Relaxed structures from a DFT study of these cases:
- In in place of one Co atom in the top plane of the ferromagnetic Co(0001) surface
- In in place of one Co atom 1.9 Å below the ferromagnetic Co(0001) surface
- In in place of one Co atom 4.0 Å below the ferromagnetic Co(0001) surface

They can include metastable forms, forms that only their symmetry keeps from distorting, and reference structures, such as a clean host or a free molecule. Many lattices were held, and may come from another functional. Learned potentials proposed many of the starting structures, and made any amorphous part.

A slab (53 Co and 1 In atoms, net moment 82.4 μB), relaxed in rev-vdW-DF2 with the first 18 atoms held:
54
Lattice="7.4199 0 0 -3.7099 6.4258 0 0 0 23.5" pbc="T T F"
Co 0 1.428 5.5
Co 2.473 1.428 5.5
Co 4.947 1.428 5.5
Co -1.237 3.57 5.5
Co 1.237 3.57 5.5
Co 3.71 3.57 5.5
Co -2.473 5.712 5.5
Co 0 5.712 5.5
Co 2.473 5.712 5.5
Co 1.237 0.714 7.497
Co 3.71 0.714 7.497
Co 6.183 0.714 7.497
Co 0 2.856 7.497
Co 2.473 2.856 7.497
Co 4.947 2.856 7.497
Co -1.237 4.998 7.497
Co 1.237 4.998 7.497
Co 3.71 4.998 7.497
Co 0.002 1.429 9.515
Co 2.474 1.426 9.512
Co 4.945 1.429 9.515
Co -1.236 3.57 9.514
Co 1.235 3.571 9.512
Co 3.712 3.571 9.512
Co -2.473 5.711 9.514
Co 0 5.712 9.514
Co 2.474 5.709 9.515
Co 1.235 0.709 11.5
Co 3.713 0.709 11.5
Co 6.184 0.714 11.482
Co -0.005 2.856 11.5
Co 2.474 2.856 11.482
Co 4.953 2.856 11.5
Co -1.236 4.997 11.481
Co 1.235 5.002 11.5
Co 3.714 5.002 11.5
Co -0.002 1.425 13.5
Co 2.475 1.43 13.498
Co 4.952 1.425 13.5
Co -1.235 3.584 13.517
Co 1.241 3.568 13.498
Co 3.709 3.568 13.498
Co -2.459 5.704 13.517
Co -0.011 5.704 13.517
Co 2.475 5.716 13.5
Co 1.216 0.749 15.448
Co 3.735 0.749 15.448
Co 0.022 2.816 15.448
Co 4.928 2.817 15.448
Co 2.475 2.855 15.434
Co 1.282 4.999 15.448
Co 3.67 4.999 15.448
Co 6.185 0.713 15.454
In -1.233 4.996 16.312

A slab (53 Co and 1 In atoms, net moment 82.5 μB), relaxed in rev-vdW-DF2 with the first 18 atoms held:
54
Lattice="7.4199 0 0 -3.7099 6.4258 0 0 0 23.5" pbc="T T F"
Co 0 1.428 5.5
Co 2.473 1.428 5.5
Co 4.947 1.428 5.5
Co -1.237 3.57 5.5
Co 1.237 3.57 5.5
Co 3.71 3.57 5.5
Co -2.473 5.712 5.5
Co 0 5.712 5.5
Co 2.473 5.712 5.5
Co 1.237 0.714 7.497
Co 3.71 0.714 7.497
Co 6.183 0.714 7.497
Co 0 2.856 7.497
Co 2.473 2.856 7.497
Co 4.947 2.856 7.497
Co -1.237 4.998 7.497
Co 1.237 4.998 7.497
Co 3.71 4.998 7.497
Co 0 1.428 9.504
Co 2.481 1.432 9.513
Co 4.939 1.432 9.513
Co -1.243 3.575 9.513
Co 1.243 3.575 9.513
Co 3.71 3.57 9.539
Co -2.472 5.704 9.513
Co 0 5.712 9.517
Co 2.472 5.704 9.513
Co 1.27 0.695 11.432
Co 6.15 0.695 11.432
Co 0 2.895 11.432
Co 3.71 0.712 11.507
Co 2.47 2.854 11.524
Co 4.95 2.854 11.524
Co -1.234 5 11.507
Co 1.234 5 11.507
Co 3.71 5.003 11.524
Co 3.71 3.57 13.545
In 0 1.429 13.556
Co 2.546 1.42 13.569
Co 4.873 1.42 13.569
Co -1.266 3.638 13.569
Co 1.266 3.638 13.569
Co -2.429 5.654 13.568
Co 0 5.712 13.564
Co 2.429 5.654 13.568
Co 2.474 2.857 15.502
Co 4.946 2.857 15.502
Co 3.71 4.998 15.501
Co 3.71 0.704 15.551
Co -1.228 5.003 15.551
Co 1.228 5.003 15.551
Co 1.296 0.68 15.655
Co 6.124 0.68 15.655
Co 0 2.925 15.655

A slab (53 Co and 1 In atoms, net moment 82.4 μB), relaxed in rev-vdW-DF2 with the first 18 atoms held:
54
Lattice="7.4199 0 0 -3.7099 6.4258 0 0 0 23.5" pbc="T T F"
Co 0 1.428 5.5
Co 2.473 1.428 5.5
Co 4.947 1.428 5.5
Co -1.237 3.57 5.5
Co 1.237 3.57 5.5
Co 3.71 3.57 5.5
Co -2.473 5.712 5.5
Co 0 5.712 5.5
Co 2.473 5.712 5.5
Co 1.237 0.714 7.497
Co 3.71 0.714 7.497
Co 6.183 0.714 7.497
Co 0 2.856 7.497
Co 2.473 2.856 7.497
Co 4.947 2.856 7.497
Co -1.237 4.998 7.497
Co 1.237 4.998 7.497
Co 3.71 4.998 7.497
Co -1.237 3.528 9.446
Co -2.51 5.733 9.446
Co 0.036 5.733 9.446
Co -0.002 1.427 9.526
Co 2.473 1.429 9.541
Co 4.948 1.427 9.526
Co 1.237 3.569 9.541
Co 3.709 3.569 9.541
Co 2.473 5.714 9.526
Co 6.183 0.714 11.537
Co 1.195 0.776 11.539
Co 3.752 0.776 11.538
Co 0.033 2.789 11.538
Co 4.914 2.789 11.538
Co 2.473 2.856 11.535
Co 1.311 5.003 11.538
Co 3.635 5.003 11.539
In -1.237 4.998 11.56
Co -0.004 1.426 13.6
Co 2.473 1.422 13.579
Co 4.95 1.426 13.6
Co 1.231 3.573 13.579
Co 3.715 3.573 13.579
Co 2.473 5.716 13.601
Co -1.237 3.529 13.682
Co -2.509 5.732 13.683
Co 0.035 5.732 13.682
Co 2.473 2.856 15.508
Co 1.236 0.726 15.562
Co 3.71 0.726 15.562
Co 6.183 0.714 15.556
Co 0.01 2.85 15.562
Co 4.936 2.85 15.562
Co -1.237 4.998 15.587
Co 1.247 4.992 15.562
Co 3.7 4.992 15.562
